Relaxed structures from a DFT study of these cases:
- an O vacancy with added 2 H near the interface of orthorhombic Hf0.5Zr0.5O2(100) on amorphous SiO2
- an O vacancy near the interface of orthorhombic Hf0.5Zr0.5O2(100) on amorphous SiO2

They can include metastable forms and reference structures, such as a clean host or a free molecule. Learned potentials proposed many of the starting structures, and made any amorphous part.

A periodic cell (H2Hf25O173Si37Zr25, charge -1, net moment 1 μB), relaxed in r2SCAN:
262
Lattice="11.3069 0 0 0.0483 11.343 0 0 0 25.8547" pbc="T T T"
O 9.678 7.988 0.01
O 11.183 10.264 0.036
O 6.729 1.054 0.14
O 2.871 6.003 0.164
O 4.937 7.644 0.233
O 9.302 1.862 0.258
O 0.338 6.779 0.317
O 7.256 8.838 0.251
O 4.88 4.116 0.388
O 2.44 10.918 0.383
Zr 9.102 4.115 0.941
Zr 2.411 1.842 0.964
Hf 1.086 4.971 0.956
Hf 3.549 9.3 1.08
Zr 11.286 8.603 1.202
Hf 5.905 2.771 1.349
Zr 4.638 5.829 1.305
Zr 6.827 10.692 1.282
Hf 10.454 0.609 1.444
Hf 8.221 7.397 1.405
O 8.792 10.737 1.736
O 4.246 1.593 1.774
O 10.905 3.675 1.819
O 6.591 6.192 1.849
O 1.855 8.438 1.878
O 7.679 3.315 2.415
O 2.016 3.412 2.429
O 5.307 10.084 2.409
O 0.928 1.089 2.473
O 8.888 5.606 2.576
O 9.901 7.925 2.565
O 6.475 1.021 2.734
O 3.19 5.584 2.663
O 4.15 7.914 2.664
O 11.028 10.236 2.691
O 0.686 6.118 2.93
O 5.276 4.033 2.986
O 7.472 8.677 2.959
O 2.999 10.72 3.036
O 9.774 1.615 3.107
Zr 4.591 0.511 3.633
Zr 0.25 2.854 3.627
Zr 2.414 7.33 3.636
Zr 7.053 5.115 3.655
Zr 9.262 9.697 3.74
Hf 7.937 1.81 4.027
Hf 3.417 4.081 4.024
Hf 10.295 6.3 4.023
Hf 5.64 8.593 3.975
Hf 1.245 10.887 4.002
O 3.473 1.987 4.449
O 10.312 4.234 4.506
O 5.812 6.529 4.457
O 1.227 8.796 4.492
O 8.071 11.097 4.52
O 5.046 10.34 5.04
O 0.49 1.292 5.062
O 7.282 3.555 5.054
O 2.743 5.816 5.126
O 9.557 8.093 5.062
O 1.661 3.564 5.212
O 8.461 5.828 5.219
O 6.166 1.295 5.322
O 3.934 8.084 5.265
O 10.703 10.389 5.282
O 4.673 4.251 5.705
O 0.172 6.521 5.713
O 6.95 8.81 5.672
O 2.448 11.081 5.73
O 9.15 2.006 5.758
Zr 2.287 1.815 6.306
Zr 9.098 4.081 6.314
Zr 4.562 6.351 6.299
Zr 0.068 8.636 6.292
Zr 6.833 10.893 6.309
Hf 8.111 7.427 6.606
Hf 3.626 9.681 6.638
Hf 10.354 0.638 6.653
Hf 5.842 2.879 6.667
Hf 1.356 5.138 6.669
O 6.42 6.232 7.101
O 1.92 8.527 7.116
O 4.128 1.72 7.159
O 10.941 3.971 7.16
O 8.67 10.825 7.173
O 9.887 7.953 7.649
O 0.824 1.139 7.674
O 7.614 3.434 7.717
O 3.139 5.66 7.699
O 5.387 10.227 7.67
O 8.768 5.695 7.849
O 11.038 10.224 7.844
O 1.994 3.397 7.889
O 4.266 7.977 7.873
O 6.504 1.153 7.968
O 0.742 6.255 8.349
O 7.499 8.557 8.328
O 9.742 1.753 8.417
O 5.233 3.954 8.407
O 3.029 10.8 8.388
Zr 6.929 5.232 8.938
Zr 2.498 7.433 8.912
Zr 9.221 9.723 8.9
Zr 4.706 0.656 8.981
Zr 0.186 2.889 8.975
Hf 10.203 6.414 9.208
Hf 1.194 10.859 9.229
Hf 7.899 1.951 9.34
Hf 5.681 8.703 9.309
Hf 3.41 4.057 9.354
O 1.191 8.768 9.644
O 5.675 6.612 9.69
O 10.27 4.348 9.799
O 3.494 1.993 9.923
O 8.283 11.286 9.976
O 9.594 8.143 10.24
O 0.492 1.228 10.265
O 2.724 5.844 10.273
O 5.117 10.466 10.277
O 7.269 3.726 10.415
O 8.407 5.979 10.426
O 10.686 10.351 10.377
O 1.579 3.587 10.51
O 6.149 1.466 10.617
O 3.886 8.227 10.57
O 6.999 8.938 10.945
O 11.317 6.538 11.042
O 9.066 2.205 11.103
O 4.636 4.302 11.059
O 2.205 10.83 11.123
Zr 9.056 4.268 11.522
Zr 4.423 6.429 11.49
Zr 0.161 8.67 11.466
Hf 9.861 0.408 11.638
Zr 2.147 1.63 11.577
Zr 6.695 10.96 11.674
Hf 1.196 5.19 11.9
Hf 8.241 7.573 11.86
Hf 5.904 3.06 12.119
O 6.381 6.377 12.169
O 1.851 8.313 12.331
Hf 3.351 9.625 12.349
O 10.896 3.851 12.444
O 8.424 10.978 12.581
O 2.955 5.842 12.847
O 3.565 0.875 12.922
O 9.891 8.288 12.882
O 8.814 5.825 13.015
O 10.981 10.473 12.96
O 6.145 1.272 13.141
H 10.217 1.663 13.126
O 1.95 3.293 13.138
H 1.026 1.122 13.174
Si 0.235 2.51 13.232
O 7.47 3.825 13.236
O 4.618 7.736 13.235
O 5.253 10.354 13.157
O 4.55 3.416 13.587
Si 6.111 7.231 13.593
O 7.309 8.268 13.562
Si 4.864 0.496 13.804
O 0.733 5.869 13.779
Si 10.331 9.402 14.009
Si 7.84 5.162 14.16
O 2.735 9.887 14.241
Si 3.122 3.503 14.322
Si 2.21 6.123 14.338
O 6.509 6.014 14.639
O 0.061 2.708 14.822
O 0.292 8.812 14.81
O 9.195 9.669 15.136
O 2.841 4.867 15.153
O 2.466 7.439 15.221
Si 1.862 8.949 15.205
O 4.825 0.696 15.429
O 2.883 2.336 15.432
O 8.723 4.982 15.502
O 0.379 0.301 15.999
Si 11.181 1.83 16.138
Si 4.119 1.86 16.346
O 9.527 7.377 16.429
O 9.59 1.736 16.474
O 5.068 3.181 16.549
Si 9.21 8.966 16.61
Si 9.44 5.788 16.721
O 1.761 9.539 16.739
O 10.842 5.045 17.06
Si 0.533 10.508 17.164
O 0.617 2.655 17.324
O 7.518 3.069 17.328
O 7.777 9.143 17.407
O 10.428 9.705 17.409
Si 8.775 2.192 17.784
Si 6.061 3.578 17.76
O 3.673 1.428 17.859
Si 11.134 3.827 18.106
O 8.661 5.598 18.115
O 6.122 5.153 18.171
O 0.77 0.006 18.525
O 8.238 0.893 18.573
O 9.778 3.11 18.681
Si 7.081 8.924 18.881
Si 7.364 5.821 19.013
O 5.587 2.728 19.055
O 5.465 9.055 19.173
Si 4.253 1.854 19.329
O 0.697 4.339 19.343
O 7.328 7.395 19.31
O 1.311 6.907 19.699
Si 8.47 0.081 19.945
O 7.782 9.991 19.875
Si 0.314 10.947 20.004
O 4.675 0.523 20.12
O 0.568 9.37 20.075
O 10.07 11.217 20.218
O 3.312 2.674 20.387
O 7.499 5.08 20.438
Si 1.182 5.442 20.381
O 3.098 8.751 20.431
Si 1.567 8.242 20.584
Si 4.707 8.802 20.607
O 2.644 5.105 20.952
O 1.026 0.435 21.143
O 7.929 0.971 21.161
O 5.098 4.378 21.202
Si 3.59 3.91 21.435
O 5.198 7.447 21.352
Si 4.694 0.167 21.704
Si 6.598 4.638 21.702
O 0.187 5.534 21.662
O 5.107 9.947 21.689
O 1.085 7.947 22.109
O 7.229 3.284 22.292
O 3.279 0.398 22.392
Si 7.236 1.684 22.4
O 5.743 1.083 22.522
Si 1.709 0.649 22.575
O 6.509 5.787 22.843
Si 0.459 6.626 22.837
Si 5.463 7.027 22.899
O 3.404 3.661 23.033
O 1.415 2.134 23.151
O 4.087 6.672 23.653
O 10.404 6.779 23.686
O 1.228 10.924 23.683
O 8.087 1.38 23.752
O 6.159 8.23 23.752
O 1.617 6.201 23.863
Si 2.524 2.851 24.139
Si 2.826 6.942 24.673
O 3.315 1.73 24.973
O 2.66 8.473 25.16
Si 7.925 1.888 25.26
Si 10.188 6.445 25.276
Si 5.868 8.677 25.262
Si 1.134 11.098 25.272
O 1.873 3.587 25.484
O 10.682 4.796 25.52
O 7.438 3.393 25.618
O 5.195 10.102 25.642
O 0.588 1.225 25.791
O 8.636 5.898 25.812

A periodic cell (H2Hf25O173Si37Zr25), relaxed in r2SCAN:
262
Lattice="11.3069 0 0 0.0483 11.343 0 0 0 25.8547" pbc="T T T"
O 11.183 10.278 0.042
O 2.868 6.005 0.145
O 6.728 1.075 0.162
O 4.939 7.662 0.223
O 7.265 8.852 0.242
O 9.308 1.891 0.284
O 0.349 6.786 0.285
O 4.878 4.127 0.393
O 2.448 10.924 0.374
Zr 9.11 4.13 0.949
Hf 1.091 4.984 0.945
Zr 2.419 1.857 0.955
Hf 3.554 9.295 1.037
Zr 11.293 8.605 1.182
Zr 4.641 5.847 1.29
Zr 6.833 10.702 1.277
Hf 10.467 0.625 1.445
Hf 5.914 2.793 1.357
Hf 8.23 7.41 1.386
O 8.799 10.76 1.739
O 4.251 1.617 1.774
O 10.915 3.705 1.833
O 6.595 6.214 1.844
O 1.862 8.46 1.867
O 7.688 3.342 2.428
O 2.028 3.437 2.438
O 5.31 10.113 2.4
O 0.938 1.114 2.469
O 9.903 7.95 2.547
O 8.896 5.632 2.583
O 6.484 1.047 2.745
O 3.201 5.614 2.66
O 4.16 7.945 2.658
O 11.042 10.253 2.692
O 0.696 6.161 2.923
O 7.48 8.707 2.95
O 5.287 4.062 2.994
O 3.008 10.758 3.046
O 9.79 1.641 3.114
Zr 4.594 0.541 3.623
Zr 0.266 2.883 3.626
Zr 2.424 7.363 3.623
Zr 7.061 5.149 3.652
Zr 9.269 9.727 3.723
Hf 7.951 1.844 4.024
Hf 3.433 4.117 4.027
Hf 10.309 6.335 4.017
Hf 5.65 8.629 3.962
Hf 1.257 10.916 3.995
O 3.498 2.027 4.46
O 10.34 4.275 4.517
O 5.828 6.57 4.461
O 1.249 8.829 4.5
O 8.092 11.133 4.519
O 5.07 10.379 5.038
O 0.511 1.323 5.054
O 7.302 3.595 5.061
O 2.759 5.857 5.127
O 9.579 8.129 5.054
O 1.684 3.6 5.243
O 8.477 5.868 5.226
O 6.188 1.337 5.337
O 3.952 8.127 5.271
O 10.723 10.422 5.289
O 4.693 4.298 5.715
O 0.191 6.564 5.717
O 6.97 8.852 5.67
O 2.476 11.128 5.734
O 9.174 2.054 5.764
Zr 2.317 1.849 6.302
Zr 9.117 4.125 6.306
Zr 4.587 6.392 6.293
Zr 0.082 8.677 6.289
Zr 6.863 10.935 6.298
Hf 10.382 0.678 6.63
Hf 8.132 7.476 6.598
Hf 3.661 9.73 6.626
Hf 5.875 2.924 6.668
Hf 1.377 5.189 6.67
O 6.446 6.276 7.11
O 1.939 8.601 7.129
O 4.14 1.799 7.195
O 10.956 4.029 7.181
O 8.698 10.881 7.155
O 0.844 1.193 7.65
O 9.899 8.012 7.647
O 7.643 3.485 7.728
O 3.16 5.716 7.701
O 5.411 10.295 7.676
O 8.799 5.742 7.864
O 4.293 8.04 7.882
O 11.048 10.287 7.872
O 6.522 1.234 7.976
O 1.997 3.461 7.959
O 0.766 6.341 8.347
O 7.522 8.617 8.328
O 9.78 1.806 8.434
O 5.262 4.016 8.423
O 3.061 10.868 8.399
Zr 6.968 5.277 8.93
Zr 2.514 7.514 8.893
Zr 9.205 9.82 8.916
Zr 4.751 0.702 8.992
Zr 0.187 2.952 8.973
Hf 10.224 6.509 9.193
Hf 1.224 10.931 9.196
Hf 5.718 8.784 9.308
Hf 7.944 1.969 9.356
Hf 3.454 4.099 9.351
O 5.73 6.683 9.69
O 1.22 8.871 9.663
O 10.375 4.446 9.866
O 8.143 11.298 9.863
O 3.524 2.031 9.991
O 0.597 1.317 10.21
O 9.632 8.239 10.248
O 2.755 5.895 10.253
O 5.16 10.533 10.291
O 7.344 3.761 10.426
O 8.451 6.043 10.433
O 10.688 10.502 10.437
O 3.909 8.283 10.56
O 6.193 1.54 10.65
O 1.65 3.616 10.662
O 4.7 4.37 11.046
O 0.053 6.66 11.013
O 7.044 9.004 10.961
O 9.223 2.257 11.143
O 2.248 10.94 11.169
Zr 4.501 6.488 11.449
Zr 9.083 4.332 11.522
Zr 0.173 8.769 11.472
Zr 2.191 1.686 11.605
Zr 6.813 11.036 11.689
Hf 10.208 0.575 11.789
Hf 1.267 5.341 11.801
Hf 8.278 7.638 11.861
Hf 5.933 3.111 12.111
O 6.43 6.451 12.176
O 1.869 8.334 12.309
Hf 3.387 9.625 12.333
H 0.487 1.41 12.534
O 8.565 11.218 12.518
O 10.902 4.037 12.562
O 3.053 5.857 12.809
O 9.926 8.324 12.897
O 3.508 1.027 12.998
O 8.83 5.884 13.037
O 5.223 10.448 13.12
O 11.054 10.472 13.072
O 6.135 1.339 13.161
O 7.476 3.885 13.234
O 4.65 7.812 13.201
O 1.85 3.307 13.368
O 4.533 3.461 13.568
Si 6.144 7.319 13.589
O 7.331 8.367 13.555
O 0.857 5.981 13.713
Si 4.85 0.563 13.807
Si 0.254 3.524 13.956
Si 10.385 9.371 14.079
Si 7.838 5.218 14.164
O 2.734 9.935 14.214
Si 2.343 6.205 14.29
O 10.876 2.128 14.444
Si 3.182 3.553 14.407
O 6.527 6.102 14.642
O 0.341 8.738 14.852
H 0.259 4.324 15.145
O 2.914 4.956 15.162
O 2.594 7.502 15.19
Si 1.912 8.979 15.209
O 9.236 9.642 15.189
O 4.803 0.721 15.434
O 2.893 2.405 15.516
O 8.704 4.963 15.509
O 0.265 0.141 15.968
Si 10.92 1.606 15.989
Si 4.125 1.859 16.4
O 9.389 1.507 16.481
O 9.459 7.34 16.453
O 5.068 3.183 16.595
Si 9.205 8.934 16.663
Si 9.387 5.762 16.764
O 1.81 9.542 16.752
O 0.427 2.624 16.973
O 10.805 5.05 17.086
Si 0.531 10.437 17.195
O 7.501 3.052 17.375
O 7.781 9.147 17.46
O 10.458 9.594 17.471
Si 8.697 2.091 17.816
Si 6.051 3.57 17.817
O 3.686 1.393 17.897
Si 11.106 3.73 17.995
O 6.099 5.141 18.23
O 8.631 5.524 18.155
O 0.746 0.017 18.507
O 9.798 2.981 18.618
O 8.138 0.849 18.665
Si 7.074 8.888 18.925
O 5.587 2.702 19.099
Si 7.352 5.788 19.073
O 0.728 4.184 19.229
O 5.455 8.989 19.18
O 7.361 7.365 19.341
Si 4.269 1.807 19.372
O 1.202 6.8 19.614
Si 8.455 0.017 20.008
O 0.633 9.335 19.99
O 7.74 9.942 19.956
Si 0.319 10.903 19.988
O 4.713 0.475 20.146
O 10.063 11.117 20.182
Si 1.14 5.323 20.291
O 3.313 2.615 20.418
O 3.088 8.542 20.37
O 7.493 5.038 20.491
Si 1.53 8.124 20.501
Si 4.678 8.696 20.597
O 2.619 5.053 20.857
O 1.004 0.393 21.141
O 7.999 0.912 21.247
O 5.071 4.377 21.206
O 5.245 7.376 21.35
Si 3.566 3.893 21.422
O 0.183 5.406 21.612
Si 4.678 0.09 21.725
Si 6.567 4.588 21.738
O 4.985 9.851 21.695
O 1.011 7.853 22.015
O 7.15 3.206 22.307
O 3.267 0.403 22.387
Si 7.231 1.611 22.447
Si 1.695 0.634 22.568
O 5.772 0.931 22.565
Si 0.438 6.53 22.775
O 6.494 5.724 22.894
Si 5.476 6.989 22.91
O 3.358 3.68 23.021
O 1.395 2.12 23.141
O 4.082 6.674 23.645
O 10.394 6.702 23.644
O 6.181 8.201 23.748
O 1.223 10.913 23.683
O 8.1 1.368 23.795
O 1.613 6.18 23.818
Si 2.499 2.851 24.125
Si 2.806 6.932 24.643
O 3.305 1.74 24.961
O 2.647 8.465 25.14
Si 5.883 8.683 25.245
Si 7.93 1.904 25.287
Si 10.193 6.438 25.25
Si 1.136 11.105 25.27
O 1.861 3.59 25.479
O 10.686 4.794 25.524
O 7.439 3.409 25.633
O 5.207 10.109 25.617
O 0.592 1.232 25.789
O 8.641 5.903 25.811
O 9.69 7.987 25.831

A periodic cell (H2Hf25O173Si37Zr25, charge +2), relaxed in r2SCAN:
262
Lattice="11.3069 0 0 0.0483 11.343 0 0 0 25.8547" pbc="T T T"
O 11.184 10.268 0.036
O 6.736 1.036 0.131
O 2.847 6.003 0.138
O 4.921 7.653 0.219
O 9.302 1.837 0.259
O 0.322 6.755 0.301
O 7.247 8.826 0.264
O 4.87 4.091 0.402
O 2.445 10.92 0.386
Zr 2.43 1.831 0.938
Zr 9.105 4.083 0.918
Hf 1.076 4.949 0.921
Hf 3.538 9.278 1.042
Zr 11.28 8.586 1.165
Hf 5.918 2.745 1.334
Zr 4.626 5.829 1.256
Zr 6.827 10.683 1.269
Hf 10.463 0.59 1.435
Hf 8.22 7.374 1.383
O 8.796 10.714 1.748
O 4.254 1.57 1.789
O 10.909 3.66 1.828
O 6.576 6.175 1.846
O 1.842 8.431 1.886
O 7.687 3.296 2.414
O 2.029 3.391 2.442
O 5.316 10.08 2.42
O 0.929 1.071 2.494
O 9.905 7.904 2.544
O 8.886 5.583 2.577
O 4.152 7.908 2.649
O 6.496 1.004 2.739
O 3.217 5.571 2.655
O 11.034 10.212 2.7
O 0.697 6.101 2.937
O 5.289 3.981 3.013
O 7.48 8.646 2.974
O 9.785 1.594 3.123
O 2.999 10.71 3.077
Zr 4.596 0.495 3.617
Zr 0.263 2.827 3.609
Zr 7.046 5.088 3.62
Zr 2.411 7.315 3.597
Zr 9.26 9.672 3.709
Hf 5.634 8.584 3.946
Hf 7.952 1.785 4.012
Hf 3.425 4.055 3.998
Hf 10.295 6.278 3.993
Hf 1.241 10.868 4.002
O 3.477 1.96 4.493
O 10.318 4.208 4.524
O 5.81 6.513 4.463
O 1.232 8.772 4.513
O 8.085 11.074 4.54
O 9.57 8.066 5.048
O 0.493 1.272 5.109
O 7.301 3.526 5.058
O 2.751 5.793 5.12
O 5.051 10.323 5.052
O 1.662 3.543 5.222
O 8.453 5.805 5.213
O 6.169 1.269 5.331
O 3.93 8.074 5.257
O 10.703 10.362 5.316
O 4.682 4.229 5.718
O 0.163 6.489 5.729
O 6.953 8.795 5.677
O 9.156 1.969 5.802
O 2.431 11.059 5.776
Zr 4.58 6.334 6.24
Zr 2.295 1.79 6.294
Zr 9.103 4.054 6.268
Zr 0.077 8.603 6.274
Zr 6.854 10.862 6.28
Hf 5.858 2.852 6.632
Hf 1.369 5.116 6.633
Hf 8.121 7.408 6.557
Hf 3.628 9.66 6.613
Hf 10.367 0.593 6.662
O 6.423 6.22 7.106
O 1.929 8.484 7.129
O 4.136 1.713 7.212
O 10.941 3.959 7.198
O 8.683 10.789 7.211
O 9.882 7.93 7.636
O 7.619 3.42 7.724
O 3.159 5.631 7.695
O 5.384 10.217 7.677
O 0.825 1.116 7.769
O 8.77 5.666 7.838
O 2.007 3.37 7.883
O 4.286 7.961 7.861
O 11.053 10.198 7.922
O 6.534 1.123 7.978
O 7.504 8.529 8.325
O 5.267 3.932 8.418
O 0.758 6.238 8.373
O 3.021 10.771 8.438
O 9.753 1.728 8.493
Zr 0.158 2.863 8.93
Zr 6.925 5.241 8.897
Zr 2.528 7.417 8.858
Zr 9.226 9.669 8.892
Zr 4.734 0.595 8.951
Hf 10.198 6.337 9.144
Hf 7.873 1.98 9.318
Hf 3.452 4.053 9.255
Hf 5.69 8.686 9.276
Hf 1.203 10.866 9.304
O 5.634 6.589 9.69
O 1.271 8.779 9.682
O 10.259 4.314 9.833
O 3.523 1.951 9.991
O 8.372 11.319 10.01
O 2.723 5.784 10.248
O 9.64 8.054 10.198
O 5.152 10.428 10.281
O 1.605 3.513 10.438
O 7.267 3.744 10.413
O 8.383 5.994 10.437
O 0.462 1.255 10.496
O 10.728 10.282 10.501
O 6.177 1.442 10.602
O 3.852 8.187 10.586
O 7.083 8.981 10.879
O 4.616 4.285 11.071
O 11.333 6.42 11.107
O 9.023 2.252 11.21
O 2.302 10.921 11.204
Zr 0.168 8.46 11.369
Hf 9.787 0.455 11.498
Zr 2.293 1.681 11.546
Zr 9.004 4.342 11.53
Zr 4.422 6.396 11.465
Hf 1.312 5.004 11.738
Zr 6.694 10.963 11.69
Hf 8.236 7.64 11.839
Hf 5.966 3.069 12.1
O 6.374 6.503 12.126
O 10.892 3.901 12.428
O 1.751 8.377 12.427
Hf 3.35 9.545 12.385
O 8.444 11.01 12.591
O 2.738 6 12.816
O 9.868 8.681 12.764
O 3.545 1.035 13.012
O 2.221 3.352 12.955
O 6.159 1.279 13.122
O 8.812 5.959 13.092
O 5.182 10.414 13.138
O 7.488 3.95 13.227
O 4.546 7.78 13.203
O 10.819 11.06 13.387
Si 6.067 7.352 13.55
O 7.261 8.395 13.504
O 4.755 3.491 13.617
Si 4.869 0.55 13.83
H 0.156 0.068 13.977
Si 11.077 3.976 14.054
O 0.704 5.358 14.072
Si 10.181 9.612 14.062
Si 3.282 3.494 14.239
Si 7.752 5.298 14.197
O 2.716 9.866 14.279
Si 2.205 6.036 14.383
O 0.248 2.512 14.574
O 6.384 6.129 14.578
H 9.813 4.165 14.688
O 0.198 8.995 14.726
O 3.048 4.882 15.082
O 2.181 7.394 15.196
Si 1.756 8.973 15.209
O 9.049 9.717 15.185
O 4.871 0.728 15.443
O 2.981 2.387 15.387
O 8.437 5.21 15.656
O 0.438 0.318 15.958
Si 11.271 1.863 16.05
O 9.675 1.836 16.353
Si 4.182 1.914 16.366
O 9.519 7.46 16.505
O 5.152 3.213 16.571
Si 9.128 9.033 16.676
O 1.662 9.516 16.749
Si 9.361 5.882 16.822
O 10.767 5.054 16.923
O 0.706 2.793 17.138
Si 0.492 10.554 17.191
O 7.596 3.061 17.342
O 7.703 9.184 17.447
O 10.36 9.815 17.396
Si 8.871 2.185 17.732
Si 6.146 3.582 17.801
O 3.696 1.477 17.855
Si 11.177 3.884 18.014
O 6.229 5.151 18.222
O 8.767 5.649 18.285
O 0.685 0.119 18.507
O 8.411 0.848 18.495
O 9.896 3.083 18.616
Si 7.036 8.959 18.937
O 5.648 2.708 19.068
Si 7.409 5.857 19.122
O 0.755 4.422 19.216
O 5.424 9.055 19.201
Si 4.29 1.865 19.34
O 7.339 7.439 19.356
O 1.329 6.939 19.668
Si 8.497 0.114 19.937
O 7.729 10.066 19.891
O 0.628 9.415 19.954
Si 0.31 10.981 20.008
O 4.677 0.515 20.113
Si 1.208 5.469 20.334
O 10.067 11.168 20.302
O 3.343 2.692 20.38
O 7.531 5.127 20.544
O 3.085 8.751 20.503
Si 1.546 8.268 20.566
Si 4.691 8.797 20.645
O 2.658 5.117 20.921
O 1.054 0.446 21.134
O 7.946 1.102 21.072
O 5.121 4.39 21.21
Si 3.607 3.932 21.426
O 5.21 7.438 21.362
O 0.192 5.531 21.601
Si 4.71 0.166 21.702
O 5.107 9.944 21.713
Si 6.599 4.651 21.773
O 0.965 7.984 22.06
O 3.303 0.425 22.4
Si 7.261 1.701 22.382
O 7.227 3.303 22.368
O 5.782 1.07 22.5
Si 1.731 0.654 22.57
Si 0.411 6.629 22.783
O 6.475 5.784 22.923
Si 5.452 7.038 22.913
O 3.403 3.687 23.026
O 1.425 2.133 23.157
O 8.112 1.351 23.731
O 4.059 6.714 23.652
O 10.364 6.727 23.655
O 1.247 10.924 23.677
O 1.583 6.24 23.816
O 6.159 8.246 23.75
Si 2.539 2.858 24.122
Si 2.785 6.952 24.646
O 3.338 1.745 24.972
Si 7.934 1.861 25.235
Si 10.173 6.418 25.248
O 2.614 8.476 25.173
Si 5.868 8.682 25.254
Si 1.141 11.095 25.262
O 1.878 3.58 25.477
O 10.676 4.766 25.509
O 7.442 3.365 25.613
O 5.193 10.103 25.651
O 0.598 1.22 25.802
O 8.631 5.872 25.813
O 9.668 7.968 25.839
